Relaxed structures from a DFT study of ScBr adsorbed on Al/Sc-terminated Al3Sc(111) precovered with 13.8 Al per nm²

They can include metastable forms and reference structures, such as a clean host or a free molecule. Learned potentials proposed many of the starting structures, and made any amorphous part.

A slab (Al64BrSc17), relaxed in rev-vdW-DF2 with the first 32 atoms held:
82
Lattice="11.5808 0 0 -5.7904 10.0292 0 0 0 27.5" pbc="T T F"
Sc 0 0 6
Al 2.895 0 6
Sc 5.79 0 6
Al 8.686 0 6
Al -1.448 2.507 6
Al 1.448 2.507 6
Al 4.343 2.507 6
Al 7.238 2.507 6
Sc -2.895 5.015 6
Al 0 5.015 6
Sc 2.895 5.015 6
Al 5.79 5.015 6
Al -4.343 7.522 6
Al -1.448 7.522 6
Al 1.448 7.522 6
Al 4.343 7.522 6
Al 1.448 0.836 8.364
Al 4.343 0.836 8.364
Al 7.238 0.836 8.364
Al 10.133 0.836 8.364
Sc 0 3.343 8.364
Al 2.895 3.343 8.364
Sc 5.79 3.343 8.364
Al 8.686 3.343 8.364
Al -1.448 5.85 8.364
Al 1.448 5.85 8.364
Al 4.343 5.85 8.364
Al 7.238 5.85 8.364
Sc -2.895 8.358 8.364
Al 0 8.358 8.364
Sc 2.895 8.358 8.364
Al 5.79 8.358 8.364
Al -0.004 1.687 10.736
Sc 2.89 1.675 10.74
Al 5.787 1.692 10.743
Sc 8.682 1.677 10.734
Al -1.45 4.18 10.724
Al 1.432 4.175 10.737
Al 4.343 4.179 10.738
Al 7.218 4.174 10.743
Al -2.901 6.706 10.743
Sc -0.006 6.686 10.735
Al 2.893 6.705 10.747
Al -4.343 9.193 10.738
Al -1.467 9.186 10.743
Al 1.451 9.191 10.736
Al 4.325 9.186 10.747
Sc 5.784 6.69 10.795
Sc 8.682 5.017 13.042
Sc 5.78 0.006 13.05
Sc 11.57 0.015 13.053
Sc 2.878 5.017 13.053
Al 2.89 0.002 13.171
Al 8.676 0.005 13.169
Al -1.451 2.513 13.163
Al 1.437 2.514 13.186
Al 4.338 2.51 13.171
Al 7.226 2.512 13.186
Al -0.006 5.015 13.163
Al 5.783 4.992 13.23
Al -4.327 7.539 13.23
Al -1.458 7.53 13.186
Al 1.438 7.528 13.169
Al 4.311 7.54 13.241
Al 4.321 0.847 15.541
Al 1.471 0.884 15.526
Al 7.258 0.875 15.517
Al 10.096 0.885 15.521
Al 2.866 3.299 15.527
Al 8.697 3.287 15.506
Al 4.246 5.816 15.537
Al 7.342 5.789 15.539
Al -1.394 5.868 15.506
Al 1.387 5.858 15.522
Al -0.025 8.321 15.517
Al 5.771 8.461 15.536
Al 0.03 3.326 15.693
Al 2.888 8.361 15.727
Al 5.829 3.328 15.755
Al -2.866 8.33 15.757
Sc 5.803 6.681 17.713
Br 5.721 6.712 20.171

A slab (Al64BrSc17), relaxed in rev-vdW-DF2 with the first 32 atoms held:
82
Lattice="11.5808 0 0 -5.7904 10.0292 0 0 0 27.5" pbc="T T F"
Sc 0 0 6
Al 2.895 0 6
Sc 5.79 0 6
Al 8.686 0 6
Al -1.448 2.507 6
Al 1.448 2.507 6
Al 4.343 2.507 6
Al 7.238 2.507 6
Sc -2.895 5.015 6
Al 0 5.015 6
Sc 2.895 5.015 6
Al 5.79 5.015 6
Al -4.343 7.522 6
Al -1.448 7.522 6
Al 1.448 7.522 6
Al 4.343 7.522 6
Al 1.448 0.836 8.364
Al 4.343 0.836 8.364
Al 7.238 0.836 8.364
Al 10.133 0.836 8.364
Sc 0 3.343 8.364
Al 2.895 3.343 8.364
Sc 5.79 3.343 8.364
Al 8.686 3.343 8.364
Al -1.448 5.85 8.364
Al 1.448 5.85 8.364
Al 4.343 5.85 8.364
Al 7.238 5.85 8.364
Sc -2.895 8.358 8.364
Al 0 8.358 8.364
Sc 2.895 8.358 8.364
Al 5.79 8.358 8.364
Al -0.005 1.69 10.745
Sc 8.677 1.67 10.731
Al -1.455 4.174 10.743
Al 1.438 4.172 10.728
Al 4.355 4.171 10.734
Al -2.901 6.7 10.742
Sc 0.001 6.681 10.733
Al 2.896 6.706 10.735
Al -4.347 9.199 10.739
Al -1.466 9.193 10.747
Al 1.444 9.197 10.735
Al 4.326 9.194 10.738
Sc 2.889 1.676 10.768
Al 5.785 1.685 10.752
Al 7.222 4.172 10.752
Sc 5.785 6.693 10.757
Sc 2.902 5.021 13.018
Sc 5.766 0.001 13.084
Sc 11.545 0.016 13.062
Sc -2.909 5.05 13.086
Al -1.37 7.499 13.098
Al 2.865 0.004 13.23
Al 8.665 0.008 13.166
Al 1.426 2.527 13.209
Al 4.321 2.505 13.221
Al 7.216 2.515 13.185
Al 10.095 2.517 13.162
Al 0.018 4.987 13.174
Al 5.772 4.985 13.179
Al 1.483 7.524 13.161
Al 4.336 7.534 13.221
Al 7.169 7.528 13.175
Al -2.712 7.984 15.313
Al 7.254 0.818 15.52
Al 10.077 0.886 15.522
Al 1.332 0.97 15.529
Al 8.634 3.283 15.527
Al 1.518 5.877 15.511
Al 4.391 5.898 15.528
Al 0.112 8.276 15.524
Al 2.896 3.358 15.551
Al -1.274 5.74 15.551
Al 7.143 5.706 15.569
Al 4.233 0.683 15.706
Al 5.751 3.195 15.701
Al 0.027 3.353 15.725
Al 3.043 8.354 15.708
Al 5.942 8.39 15.704
Sc -3.455 9.395 17.62
Br -3.723 9.793 20.027

A slab (Al64BrSc17), relaxed in rev-vdW-DF2 with the first 32 atoms held:
82
Lattice="11.5808 0 0 -5.7904 10.0292 0 0 0 27.5" pbc="T T F"
Sc 0 0 6
Al 2.895 0 6
Sc 5.79 0 6
Al 8.686 0 6
Al -1.448 2.507 6
Al 1.448 2.507 6
Al 4.343 2.507 6
Al 7.238 2.507 6
Sc -2.895 5.015 6
Al 0 5.015 6
Sc 2.895 5.015 6
Al 5.79 5.015 6
Al -4.343 7.522 6
Al -1.448 7.522 6
Al 1.448 7.522 6
Al 4.343 7.522 6
Al 1.448 0.836 8.364
Al 4.343 0.836 8.364
Al 7.238 0.836 8.364
Al 10.133 0.836 8.364
Sc 0 3.343 8.364
Al 2.895 3.343 8.364
Sc 5.79 3.343 8.364
Al 8.686 3.343 8.364
Al -1.448 5.85 8.364
Al 1.448 5.85 8.364
Al 4.343 5.85 8.364
Al 7.238 5.85 8.364
Sc -2.895 8.358 8.364
Al 0 8.358 8.364
Sc 2.895 8.358 8.364
Al 5.79 8.358 8.364
Al -0.002 1.69 10.746
Al 5.784 1.691 10.744
Sc 8.679 1.672 10.735
Al -1.444 4.176 10.736
Al 1.43 4.171 10.746
Al 4.343 4.178 10.737
Al 7.219 4.171 10.743
Al -2.898 6.706 10.743
Sc -0.004 6.691 10.735
Al 2.891 6.702 10.736
Sc 5.785 6.689 10.74
Al -4.342 9.194 10.737
Al -1.467 9.189 10.744
Al 1.444 9.195 10.724
Al 4.327 9.19 10.736
Sc 2.889 1.675 10.795
Sc 5.786 0.002 13.045
Sc 8.675 5.02 13.049
Sc 11.562 0.001 13.052
Sc 2.885 5.029 13.052
Al 8.679 0 13.163
Al 1.415 2.526 13.241
Al 4.358 2.524 13.231
Al 7.228 2.515 13.186
Al 10.125 2.514 13.17
Al -0.01 5.018 13.17
Al 5.785 5.017 13.17
Al -1.46 7.526 13.186
Al 1.444 7.527 13.163
Al 4.331 7.528 13.185
Al 7.233 7.524 13.17
Al -2.902 10.007 13.23
Al 1.349 0.791 15.533
Al 10.071 0.842 15.521
Al 7.29 0.854 15.507
Al 8.667 3.305 15.517
Al 2.883 3.45 15.532
Al -1.425 5.882 15.517
Al 1.411 5.9 15.521
Al 4.367 5.9 15.526
Al 7.217 5.859 15.54
Al 0.009 8.301 15.507
Al 5.759 8.311 15.526
Al 4.44 0.776 15.551
Al 0.006 3.338 15.737
Al 2.923 8.341 15.692
Al 5.827 3.316 15.751
Al -2.855 8.334 15.751
Sc 2.874 1.684 17.713
Br 2.67 1.804 20.162

A slab (Al64BrSc17), relaxed in rev-vdW-DF2 with the first 32 atoms held:
82
Lattice="11.5808 0 0 -5.7904 10.0292 0 0 0 27.5" pbc="T T F"
Sc 0 0 6
Al 2.895 0 6
Sc 5.79 0 6
Al 8.686 0 6
Al -1.448 2.507 6
Al 1.448 2.507 6
Al 4.343 2.507 6
Al 7.238 2.507 6
Sc -2.895 5.015 6
Al 0 5.015 6
Sc 2.895 5.015 6
Al 5.79 5.015 6
Al -4.343 7.522 6
Al -1.448 7.522 6
Al 1.448 7.522 6
Al 4.343 7.522 6
Al 1.448 0.836 8.364
Al 4.343 0.836 8.364
Al 7.238 0.836 8.364
Al 10.133 0.836 8.364
Sc 0 3.343 8.364
Al 2.895 3.343 8.364
Sc 5.79 3.343 8.364
Al 8.686 3.343 8.364
Al -1.448 5.85 8.364
Al 1.448 5.85 8.364
Al 4.343 5.85 8.364
Al 7.238 5.85 8.364
Sc -2.895 8.358 8.364
Al 0 8.358 8.364
Sc 2.895 8.358 8.364
Al 5.79 8.358 8.364
Al -0.005 1.689 10.745
Sc 8.677 1.67 10.732
Al -1.455 4.174 10.743
Al 1.438 4.172 10.728
Al 4.355 4.171 10.734
Al -2.901 6.7 10.742
Sc 0.001 6.681 10.732
Al 2.896 6.706 10.735
Al -4.347 9.199 10.74
Al -1.466 9.193 10.747
Al 1.444 9.197 10.735
Al 4.326 9.194 10.738
Sc 2.889 1.676 10.768
Al 5.785 1.685 10.751
Al 7.222 4.172 10.752
Sc 5.784 6.693 10.757
Sc 2.902 5.02 13.018
Sc 5.766 0.001 13.083
Sc 11.545 0.017 13.063
Sc -2.909 5.051 13.087
Al -1.368 7.499 13.095
Al 2.865 0.003 13.231
Al 8.665 0.008 13.166
Al 1.426 2.526 13.21
Al 4.322 2.505 13.221
Al 7.216 2.516 13.185
Al 10.095 2.517 13.163
Al 0.018 4.987 13.173
Al 5.772 4.985 13.178
Al 1.483 7.524 13.161
Al 4.336 7.534 13.221
Al 7.167 7.528 13.173
Al -2.716 7.975 15.306
Al 7.253 0.816 15.521
Al 10.077 0.885 15.522
Al 1.333 0.968 15.535
Al 8.633 3.282 15.528
Al 1.519 5.878 15.511
Al 4.389 5.898 15.528
Al 0.109 8.275 15.524
Al 2.896 3.357 15.551
Al -1.271 5.737 15.552
Al 7.139 5.702 15.57
Al 4.232 0.68 15.705
Al 5.749 3.192 15.702
Al 0.029 3.35 15.724
Al 3.042 8.353 15.707
Al 5.941 8.389 15.704
Sc -3.444 9.377 17.618
Br -3.616 9.67 20.049
